Relaxed point defects in MgHgSi2P4 (I-4)

Each is one defect in a periodic cell, named by the atoms that it adds and removes. Nearby atoms may have rearranged, and its site needn't be the most stable one. Unless it was free, the lattice is the bulk crystal's, which may come from another functional.

One interstitial Cu atom (CuHg6Mg6P24Si12, charge -1), loosely relaxed in r2SCAN:
49
Lattice="2.8372 -8.5116 -5.2141 2.8372 8.5116 -5.2141 8.5116 -2.8372 5.2141" pbc="T T T"
Hg 5.744 -2.857 -7.827
P 7.156 -4.513 -6.491
P 4.287 -1.205 -6.488
P 9.942 -1.183 -6.473
P 7.176 1.168 -6.515
P 4.222 4.484 -6.478
Si 5.692 -5.754 -5.267
Mg 2.937 -2.872 -5.173
Mg 8.569 -2.88 -5.201
Si 5.726 -0.004 -5.235
Mg 2.867 2.775 -5.172
Si 11.353 -0.027 -5.132
Mg 8.491 2.81 -5.13
Cu 9.232 -6.51 -4.287
P 6.95 -7.117 -3.984
P 6.837 4.287 -3.955
P 4.537 7.151 -3.957
P 4.571 -4.309 -3.936
P 10.211 -4.306 -3.935
P 6.868 -1.47 -3.947
P 12.527 -1.497 -3.907
P 4.557 1.391 -3.917
P 10.166 1.399 -3.851
Si 5.686 2.875 -2.654
Si 5.769 -8.508 -2.631
Hg 2.834 -5.675 -2.616
Si 11.367 -2.911 -2.589
Si 5.637 -2.833 -2.643
Hg 8.466 -0.052 -2.538
Hg 2.648 0.149 -2.489
Hg 8.251 -5.756 -1.981
P 4.175 -1.665 -1.423
P 1.321 1.921 -1.379
P 9.984 -1.714 -1.278
P 7.115 1.78 -1.302
P 10.058 4.128 -1.345
P 6.949 -3.9 -1.161
P 9.958 -7.353 -1.131
Mg 5.698 -0.163 -0.18
Mg 0.144 0.152 -0.082
Si 8.664 2.932 -0.063
Si 8.573 -2.876 0.017
Si 2.833 -2.811 -0.041
P 7.336 -1.454 1.16
P 9.74 1.433 1.204
P 9.744 -4.321 1.252
Si 7.847 0.545 2.005
Si 8.549 -5.669 2.603
Hg 5.69 -2.795 2.568

One interstitial Cu atom (CuHg12Mg12P48Si24, charge +1), relaxed in r2SCAN:
97
Lattice="-8.5116 -8.5116 -5.2141 -8.5116 8.5116 5.2141 -5.6744 5.6744 -10.4282" pbc="T T T"
Hg -14.194 0.003 -13.021
P -12.748 -1.673 -11.704
P -15.624 1.671 -11.697
P -9.955 1.681 -11.657
Mg -17.022 0.009 -10.411
Mg -11.407 -0.005 -10.386
Si -19.848 2.835 -10.419
Si -14.188 2.839 -10.418
Si -8.535 2.89 -10.394
Mg -5.684 5.681 -10.409
P -21.01 4.296 -9.157
P -18.712 7.043 -9.175
P -15.354 -1.4 -9.146
P -9.656 -1.417 -9.112
P -13.029 1.413 -9.114
P -7.366 1.418 -9.105
P -15.35 4.292 -9.143
P -9.705 4.314 -9.123
P -13.007 7.088 -9.139
P -7.346 7.084 -9.138
Hg -17.011 8.513 -8.081
Hg -11.445 -2.887 -7.753
Si -14.197 -0.003 -7.812
Hg -17 2.838 -7.814
Hg -11.353 2.853 -7.807
Si -19.852 5.668 -7.795
Si -14.177 5.693 -7.827
Si -8.518 5.697 -7.81
Hg -11.331 8.521 -7.813
Si -8.51 -0.003 -7.748
Hg -5.577 2.888 -7.745
P -9.906 -4.5 -6.497
P -12.794 -1.156 -6.478
P -7.105 -1.186 -6.466
P -15.586 1.16 -6.482
P -9.921 1.177 -6.472
P -18.456 4.494 -6.478
P -12.795 4.523 -6.488
P -7.125 4.503 -6.497
P -15.585 6.834 -6.452
P -9.91 6.853 -6.474
P -12.785 10.181 -6.478
Cu -17.038 8.527 -5.431
Mg -8.517 -2.844 -5.192
Si -11.347 -0.001 -5.19
Si -5.674 -0.011 -5.19
Mg -14.175 2.828 -5.223
Mg -8.512 2.841 -5.195
Si -17.003 5.62 -5.186
Si -11.348 5.675 -5.205
Si -5.681 5.671 -5.214
Mg -14.139 8.516 -5.173
P -4.515 4.217 -3.955
P -12.517 -4.229 -3.935
P -6.845 -4.247 -3.925
P -10.177 -1.441 -3.916
P -4.5 -1.448 -3.914
P -18.195 1.43 -3.922
P -12.522 1.438 -3.923
P -6.844 1.435 -3.926
P -15.834 4.203 -3.908
P -10.181 4.236 -3.925
P -12.505 7.106 -3.907
P -10.173 9.919 -3.912
Si -5.679 -2.854 -2.611
Si -11.347 -2.843 -2.601
Hg -14.184 -0.003 -2.6
Hg -8.501 -0.006 -2.601
Hg -2.838 0.003 -2.594
Si -17.025 2.822 -2.598
Si -11.348 2.836 -2.605
Si -5.673 2.832 -2.607
Hg -14.18 5.667 -2.598
Hg -8.51 5.677 -2.609
Si -11.335 8.51 -2.598
P -12.746 -1.676 -1.282
P -7.069 -1.685 -1.279
P -15.634 1.656 -1.271
P -9.941 1.671 -1.284
P -4.277 1.672 -1.278
P -12.748 3.997 -1.276
P -7.066 4.011 -1.29
P -9.943 7.341 -1.275
P -12.743 9.657 -1.267
Mg -11.337 -0.012 -0.022
Mg -5.688 0.009 -0.014
Si -14.2 2.836 -0.01
Si -8.494 2.834 -0.014
Si -2.841 2.842 0.002
Mg -11.36 5.686 -0.015
Mg -5.682 5.677 0.013
Si -8.513 8.505 0.014
Mg -11.342 11.332 0.006
P -9.647 4.314 1.248
P -7.346 7.07 1.298
Si -8.508 5.684 2.638
P -9.915 6.846 3.956

One interstitial Cu atom (CuHg12Mg12P48Si24, atomic moments summing to 0.4 μB), relaxed in r2SCAN:
97
Lattice="-8.5116 -8.5116 -5.2141 -8.5116 8.5116 5.2141 -5.6744 5.6744 -10.4282" pbc="T T T"
Hg -14.186 -0.007 -13.03
P -12.748 -1.676 -11.699
P -15.626 1.658 -11.703
P -9.946 1.675 -11.682
Mg -11.391 0.004 -10.4
Si -19.86 2.838 -10.414
Si -14.19 2.838 -10.432
Si -8.526 2.879 -10.409
Mg -5.69 5.685 -10.419
P -21.021 4.309 -9.163
P -18.717 7.045 -9.18
P -15.35 -1.39 -9.135
P -9.67 -1.403 -9.119
P -13.028 1.41 -9.123
P -7.364 1.406 -9.118
P -15.347 4.279 -9.143
P -9.698 4.304 -9.129
P -13.014 7.079 -9.141
P -7.35 7.067 -9.122
Hg -17.019 8.519 -8.092
Hg -11.39 -2.874 -7.761
Si -14.189 0.003 -7.801
Si -8.512 -0.006 -7.753
Hg -17.017 2.841 -7.819
Hg -11.338 2.836 -7.812
Hg -5.628 2.883 -7.781
Si -19.857 5.669 -7.803
Si -14.175 5.672 -7.825
Si -8.519 5.678 -7.792
Hg -11.339 8.516 -7.814
P -9.908 -4.523 -6.475
P -12.8 -1.162 -6.476
P -7.111 -1.191 -6.463
P -15.587 1.169 -6.487
P -9.914 1.171 -6.46
P -18.469 4.5 -6.483
P -12.787 4.502 -6.493
P -7.129 4.508 -6.467
P -15.592 6.843 -6.477
P -9.915 6.844 -6.476
P -12.791 10.185 -6.481
Cu -17.037 8.522 -5.434
Mg -8.522 -2.847 -5.194
Si -11.356 -0.002 -5.196
Si -5.673 -0.006 -5.206
Mg -14.18 2.833 -5.214
Mg -8.513 2.839 -5.185
Mg -2.842 2.834 -5.21
Si -17.019 5.644 -5.197
Si -11.351 5.665 -5.208
Si -5.68 5.676 -5.197
Mg -14.153 8.511 -5.188
Mg -8.513 8.511 -5.203
P -12.516 -4.236 -3.933
P -6.843 -4.243 -3.928
P -10.189 -1.444 -3.922
P -4.512 -1.442 -3.929
P -18.193 1.447 -3.932
P -12.517 1.443 -3.919
P -6.841 1.431 -3.927
P -15.845 4.215 -3.915
P -10.186 4.237 -3.916
P -4.514 4.223 -3.931
P -12.51 7.107 -3.917
P -10.18 9.91 -3.921
Si -11.348 -2.849 -2.6
Si -5.683 -2.836 -2.611
Hg -14.184 -0.002 -2.6
Hg -8.51 -0.013 -2.614
Hg -2.842 0.003 -2.62
Si -17.027 2.83 -2.596
Si -11.351 2.837 -2.594
Si -5.671 2.828 -2.604
Hg -14.191 5.677 -2.606
Hg -8.507 5.68 -2.602
Si -11.349 8.515 -2.596
P -12.751 -1.684 -1.282
P -7.079 -1.675 -1.281
P -15.637 1.657 -1.277
P -9.948 1.661 -1.28
P -4.272 1.663 -1.279
P -12.753 4.009 -1.279
P -7.063 4.005 -1.287
P -9.95 7.348 -1.279
P -12.748 9.675 -1.277
Mg -11.34 -0.023 -0.016
Mg -5.686 0.003 -0.008
Si -14.204 2.839 -0.015
Si -8.495 2.83 -0.017
Si -2.836 2.822 0.01
Mg -11.362 5.691 -0.014
Mg -5.681 5.673 0.009
Si -8.518 8.514 0.006
P -9.643 4.314 1.242
P -7.347 7.076 1.292
Si -8.509 5.688 2.629
P -9.918 6.853 3.94
